Relaxed crystal structures

WO3(N2O4) (Imm2), relaxed in r2SCAN+rVV10:
{"group": "Imm2", "cell": {"a": 3.574, "b": 9.382, "c": 8.363}, "sites": [["W", "2a", 0, 0, 0], ["N", "4d", 0, 0.0981, 0.3848], ["O", "2b", 0, 0.5, 0.5805], ["O", "4d", 0, 0.1443, 0.8756], ["O", "4d", 0, 0.145, 0.5152], ["O", "4d", 0, 0.1494, 0.2536]]}

WO3(N2O4) (P-421m), relaxed in r2SCAN+rVV10:
{"group": "P-42_1m", "cell": {"a": 5.202, "c": 10.838}, "sites": [["W", "2c", 0, 0.5, 0.0422], ["O", "2c", 0, 0.5, 0.1976], ["O", "4e", 0.2522, 0.7522, 0.0038], ["O", "4e", 0.1483, 0.6483, 0.4431], ["N", "2c", 0, 0.5, 0.4852], ["N", "2c", 0, 0.5, 0.6514], ["O", "4e", 0.1487, 0.6487, 0.6942]]}

WO3(N2O4) (P21), relaxed in r2SCAN+rVV10:
{"group": "P2_1", "cell": {"a": 5.198, "b": 5.149, "c": 9.114, "beta": 90.42}, "sites": [["W", "2a", 0.2538, 0.02, -0.0349], ["O", "2a", 0.2388, -0.049, -0.2198], ["O", "2a", 0.5523, 0.2162, -0.0274], ["O", "2a", 0.0396, 0.305, -0.0243], ["O", "2a", 0.2529, 0.1091, 0.2255], ["N", "2a", 0.4155, 0.0293, 0.3282], ["O", "2a", 0.6239, -0.055, 0.2933], ["O", "2a", 0.3396, 0.0491, 0.4562], ["N", "2a", 0.1552, 0.5015, 0.301], ["O", "2a", 0.1516, 0.5004, 0.4206]]}

KWO3(NO3) (P21), no spin, relaxed in r2SCAN+rVV10:
{"group": "P2_1", "cell": {"a": 5.142, "b": 5.261, "c": 8.968, "beta": 90.39}, "sites": [["W", "2a", 0.2534, 0.02, -0.0366], ["O", "2a", 0.2485, -0.026, -0.2255], ["O", "2a", 0.5503, 0.2205, -0.0215], ["O", "2a", 0.039, 0.3032, -0.0174], ["O", "2a", 0.2509, 0.0795, 0.2287], ["N", "2a", 0.4222, 0.0404, 0.3307], ["O", "2a", 0.6463, -0.0184, 0.3024], ["O", "2a", 0.3444, 0.0641, 0.4638], ["K", "2a", 0.1762, 0.5533, 0.3831]]}

WO3(N2O4) (Cm), relaxed in r2SCAN+rVV10:
{"group": "Im", "cell": {"a": 6.012, "b": 3.815, "c": 12.169, "beta": 103.56}, "sites": [["W", "2a", 0, 0, 0], ["O", "2a", 0.5038, 0, 0.5336], ["O", "2a", 0.2844, 0, -0.015], ["O", "2a", -0.1749, 0, -0.132], ["O", "2a", 0.1456, 0, 0.1982], ["O", "2a", -0.2155, 0, 0.121], ["N", "2a", -0.053, 0, 0.2152], ["O", "2a", -0.0999, 0, 0.3054], ["N", "2a", 0.8949, 0, 0.5845], ["O", "2a", -0.0203, 0, 0.6741]]}

WO3(N2O4) (P-4), relaxed in r2SCAN+rVV10:
{"group": "P-4", "cell": {"a": 5.169, "c": 40.281}, "sites": [["W", "2g", 0, 0.5, -0.1403], ["W", "2g", 0, 0.5, -0.0416], ["W", "2g", 0, 0.5, 0.0576], ["W", "2g", 0, 0.5, 0.1594], ["O", "2g", 0, 0.5, -0.0975], ["O", "2g", 0, 0.5, 0.0014], ["O", "2g", 0, 0.5, 0.1006], ["O", "2g", 0, 0.5, 0.2012], ["O", "4h", 0.3021, 0.6982, 0.0496], ["O", "4h", 0.8018, 0.8022, 0.0496], ["O", "4h", 0.2106, 0.7993, 0.1517], ["O", "4h", 0.7013, 0.7099, 0.1513], ["N", "2g", 0, 0.5, 0.2788], ["N", "2g", 0, 0.5, 0.3235], ["N", "2g", 0, 0.5, 0.4226], ["N", "2g", 0, 0.5, 0.4673], ["N", "2g", 0, 0.5, 0.5669], ["N", "2g", 0, 0.5, 0.6116], ["N", "2g", 0, 0.5, 0.7116], ["N", "2g", 0, 0.5, 0.7562], ["O", "4h", 0.1501, 0.6483, 0.2673], ["O", "4h", 0.1506, 0.6492, 0.3347], ["O", "4h", 0.149, 0.6489, 0.411], ["O", "4h", 0.1499, 0.6498, 0.4785], ["O", "4h", 0.1489, 0.649, 0.5553], ["O", "4h", 0.1498, 0.65, 0.6228], ["O", "4h", 0.1481, 0.6499, 0.7], ["O", "4h", 0.1486, 0.6506, 0.7677]]}

WO3(N2O4) (P1), relaxed in r2SCAN+rVV10:
{"group": "P1", "cell": {"a": 5.252, "b": 5.02, "c": 39.488, "alpha": 88.36, "beta": 89.68, "gamma": 90.03}, "sites": [["W", "1a", 0.086, -0.01, -0.139], ["W", "1a", 0.5867, 0.505, -0.1586], ["W", "1a", 0.1089, -0.0235, -0.0414], ["W", "1a", 0.6141, 0.4792, -0.0582], ["W", "1a", 0.1355, -0.0368, 0.0561], ["W", "1a", 0.6407, 0.4663, 0.0395], ["W", "1a", 0.1644, -0.0642, 0.1554], ["W", "1a", 0.665, 0.449, 0.137], ["O", "1a", 0.0975, -0.106, -0.0967], ["O", "1a", 0.5855, 0.4331, -0.2001], ["O", "1a", 0.3008, 0.2825, -0.1432], ["O", "1a", -0.1953, 0.2085, -0.1424], ["O", "1a", -0.1175, -0.2813, -0.1577], ["O", "1a", 0.3663, -0.2034, -0.1582], ["O", "1a", 0.1215, 0.0661, 0.0007], ["O", "1a", 0.5982, 0.5822, -0.1005], ["O", "1a", 0.3981, 0.1926, -0.0585], ["O", "1a", -0.0908, 0.2822, -0.0588], ["O", "1a", -0.1864, -0.2208, -0.0414], ["O", "1a", 0.3234, -0.3102, -0.0411], ["O", "1a", 0.1504, -0.143, 0.0983], ["O", "1a", 0.6277, 0.3771, -0.0027], ["O", "1a", 0.3512, 0.2497, 0.0565], ["O", "1a", -0.1597, 0.1601, 0.0567], ["O", "1a", -0.0641, -0.3366, 0.0391], ["O", "1a", 0.4261, -0.2471, 0.039], ["O", "1a", 0.1712, 0.0195, 0.1967], ["O", "1a", 0.6536, 0.5485, 0.0948], ["O", "1a", 0.4496, 0.1568, 0.1391], ["O", "1a", -0.0512, 0.2353, 0.1392], ["O", "1a", -0.1336, -0.2723, 0.1553], ["O", "1a", 0.3818, -0.356, 0.1557], ["N", "1a", 1.0305, 0.3207, 0.2457], ["N", "1a", 0.7395, 0.1976, 0.228], ["O", "1a", 0.1068, 0.1755, 0.2673], ["O", "1a", 0.663, 0.3305, 0.2045], ["O", "1a", 1.0967, 0.5231, 0.2325], ["O", "1a", 0.6605, 0.0008, 0.2417], ["N", "1a", 0.7913, 0.75, 0.317], ["N", "1a", 0.472, 0.863, 0.3119], ["O", "1a", 0.9156, 0.8946, 0.3334], ["O", "1a", 0.3469, 0.7151, 0.2961], ["O", "1a", 0.8291, 0.5458, 0.3034], ["O", "1a", 0.4334, 0.0691, 0.3251], ["N", "1a", 0.497, 0.3489, 0.3889], ["N", "1a", 0.178, 0.2342, 0.3842], ["O", "1a", 0.6236, 0.1983, 0.4051], ["O", "1a", 1.0517, 0.3849, 0.368], ["O", "1a", 0.5333, 0.5592, 0.3751], ["O", "1a", 1.1416, 0.024, 0.398], ["N", "1a", 0.1976, 0.7151, 0.4611], ["N", "1a", 0.8788, 0.8329, 0.4564], ["O", "1a", 0.3244, 0.8575, 0.4774], ["O", "1a", 0.7522, 0.6905, 0.44], ["O", "1a", 0.2335, 0.5118, 0.4471], ["O", "1a", 0.8429, 0.0365, 0.4703], ["N", "1a", 0.8967, 0.3172, 0.5333], ["N", "1a", 0.578, 0.2008, 0.5286], ["O", "1a", 1.0234, 0.1681, 0.5497], ["O", "1a", 0.4514, 0.3499, 0.5122], ["O", "1a", 0.9326, 0.5265, 0.5193], ["O", "1a", 0.542, 0.9914, 0.5426], ["N", "1a", 0.5939, 0.6816, 0.6056], ["N", "1a", 0.2755, 0.8011, 0.6009], ["O", "1a", 0.7209, 0.8221, 0.6222], ["O", "1a", 0.1486, 0.6604, 0.5844], ["O", "1a", 0.6293, 0.4792, 0.5914], ["O", "1a", 0.2399, 0.0036, 0.6151], ["N", "1a", 0.2861, 0.2871, 0.6779], ["N", "1a", 0.9684, 0.1669, 0.6735], ["O", "1a", 0.4139, 0.1422, 0.6947], ["O", "1a", 0.8407, 0.3127, 0.6567], ["O", "1a", 0.3206, 0.4942, 0.6632], ["O", "1a", 0.9342, 0.959, 0.6879], ["N", "1a", 0.971, 0.6297, 0.7526], ["N", "1a", 0.6593, 0.767, 0.7456], ["O", "1a", 0.0945, 0.7534, 0.7719], ["O", "1a", 0.5374, 0.6375, 0.7271], ["O", "1a", 1.0098, 0.4322, 0.7375], ["O", "1a", 0.6249, 0.963, 0.761]]}

WO3(N2O4) (P-1), relaxed in r2SCAN+rVV10:
{"group": "P-1", "cell": {"a": 5.249, "b": 5.02, "c": 39.725, "alpha": 88.89, "beta": 86.91, "gamma": 90.13}, "sites": [["W", "2i", -0.2603, -0.254, 0.0567], ["W", "2i", 0.2509, 0.248, 0.0403], ["W", "2i", -0.2663, -0.2749, 0.1556], ["W", "2i", 0.241, 0.2374, 0.1373], ["O", "2i", -0.2609, -0.3573, 0.0987], ["O", "2i", 0.2526, 0.1549, -0.0017], ["O", "2i", -0.0441, 0.0327, 0.0573], ["O", "2i", 0.4449, -0.0572, 0.0574], ["O", "2i", 0.5474, 0.4447, 0.0398], ["O", "2i", 0.0377, 0.5349, 0.0398], ["O", "2i", -0.274, -0.1883, 0.1966], ["O", "2i", 0.2453, 0.3343, 0.0953], ["O", "2i", 0.0244, -0.0551, 0.1394], ["O", "2i", 0.5233, 0.0237, 0.1396], ["O", "2i", 0.4347, 0.5172, 0.1556], ["O", "2i", -0.05, 0.4329, 0.1559], ["N", "2i", 0.569, 0.118, 0.2452], ["N", "2i", 0.283, -0.0088, 0.2282], ["O", "2i", 0.6397, -0.0237, 0.2668], ["O", "2i", 0.2129, 0.1207, 0.2047], ["O", "2i", 0.6385, 0.3191, 0.2318], ["O", "2i", 0.2004, -0.2039, 0.2421], ["N", "2i", 0.2941, 0.5461, 0.3162], ["N", "2i", -0.023, 0.6605, 0.3113], ["O", "2i", 0.4135, 0.6894, 0.3327], ["O", "2i", -0.143, 0.5136, 0.2953], ["O", "2i", 0.3357, 0.3421, 0.3023], ["O", "2i", -0.0656, 0.8657, 0.3249], ["N", "2i", -0.0349, 0.1547, 0.3881], ["N", "2i", -0.3514, 0.0344, 0.3835], ["O", "2i", 0.0865, 0.0105, 0.4048], ["O", "2i", -0.4723, 0.1797, 0.3669], ["O", "2i", 0.0053, 0.3616, 0.3737], ["O", "2i", -0.3919, -0.1724, 0.3978], ["N", "2i", 0.6199, 0.508, 0.4616], ["N", "2i", 0.3079, 0.6451, 0.456], ["O", "2i", 0.7396, 0.6317, 0.4806], ["O", "2i", 0.187, 0.5114, 0.4385], ["O", "2i", 0.6615, 0.3122, 0.4459], ["O", "2i", 0.273, 0.8443, 0.471]]}

WO3(N2O4) (P21), relaxed in r2SCAN+rVV10:
{"group": "P2_1", "cell": {"a": 5.103, "b": 5.163, "c": 19.908, "beta": 92.52}, "sites": [["W", "2a", 0.2315, 0.0007, 0.3808], ["W", "2a", 0.2558, 1, 0.5814], ["N", "2a", 0.305, 0.6476, 0.1986], ["N", "2a", 0.333, 0.1661, 0.0525], ["N", "2a", 0.3527, 0.6457, 0.9041], ["N", "2a", 0.3902, 0.1676, 0.754], ["O", "2a", 0.0288, 0.6976, 0.3863], ["O", "2a", 0.0659, 0.7096, 0.6154], ["O", "2a", 0.1698, 0.4821, 0.2186], ["O", "2a", 0.1773, 0.9867, 0.4965], ["O", "2a", 0.2041, 0.3394, 0.0719], ["O", "2a", 0.2237, 0.4722, 0.9234], ["O", "2a", 0.2474, 0.3331, 0.771], ["O", "2a", 0.2834, 0.003, 0.2971], ["O", "2a", 0.2877, 0.8046, 0.1553], ["O", "2a", 0.2995, 1.0018, 0.0113], ["O", "2a", 0.3201, 0.8094, 0.8628], ["O", "2a", 0.3762, 0.0067, 0.7105], ["O", "2a", 0.4464, 0.2916, 0.41], ["O", "2a", 0.4631, 0.2924, 0.5901]]}

WO3(N2O4) (P21), relaxed in r2SCAN+rVV10:
{"group": "P2_1", "cell": {"a": 5.103, "b": 5.186, "c": 39.331, "beta": 92.38}, "sites": [["W", "2a", 0.2591, -0.0007, 0.0411], ["W", "2a", 0.2869, 0.0007, 0.1399], ["W", "2a", 0.8009, 0.5017, 0.1581], ["W", "2a", 0.7633, 0.5037, 0.0576], ["O", "2a", 0.0651, 0.7017, 0.0418], ["O", "2a", 0.0046, 0.1991, 0.1564], ["O", "2a", 0.0961, 0.7118, 0.1575], ["O", "2a", 0.9712, 0.2108, 0.0418], ["O", "2a", 0.1987, 0.9843, 0.0971], ["O", "2a", 0.8603, 0.4896, 0.1004], ["O", "2a", 0.3305, 0.0158, -0.0017], ["O", "2a", 0.7402, 0.5027, 0.2003], ["O", "2a", 0.4748, 0.2928, 0.0572], ["O", "2a", 0.5818, 0.7886, 0.1433], ["O", "2a", 0.4967, 0.2887, 0.1431], ["O", "2a", 0.5699, 0.8033, 0.0569], ["N", "2a", 0.4221, 0.1666, 0.2261], ["N", "2a", 0.7259, 0.1469, 0.2501], ["O", "2a", 0.2772, 0.3296, 0.2347], ["O", "2a", 0.4109, 0.0073, 0.2039], ["O", "2a", 0.8614, 0.9825, 0.2399], ["O", "2a", 0.7422, 0.3028, 0.2721], ["N", "2a", 0.3828, 0.6447, 0.3019], ["N", "2a", 0.6972, 0.6653, 0.3237], ["O", "2a", 0.2539, 0.472, 0.3117], ["O", "2a", 0.35, 0.8075, 0.281], ["O", "2a", 0.8258, 0.8381, 0.3139], ["O", "2a", 0.7312, 0.5016, 0.3445], ["N", "2a", 0.364, 0.1656, 0.3771], ["N", "2a", 0.6806, 0.1458, 0.3983], ["O", "2a", 0.2373, 0.34, 0.3869], ["O", "2a", 0.3275, 0.0004, 0.3566], ["O", "2a", 0.8072, 0.9713, 0.3885], ["O", "2a", 0.7174, 0.3114, 0.4188], ["N", "2a", 0.3487, 0.6458, 0.4521], ["N", "2a", 0.6658, 0.6654, 0.4731], ["O", "2a", 0.2225, 0.4709, 0.4618], ["O", "2a", 0.3114, 0.8117, 0.4316], ["O", "2a", 0.792, 0.8403, 0.4633], ["O", "2a", 0.7033, 0.4994, 0.4935]]}
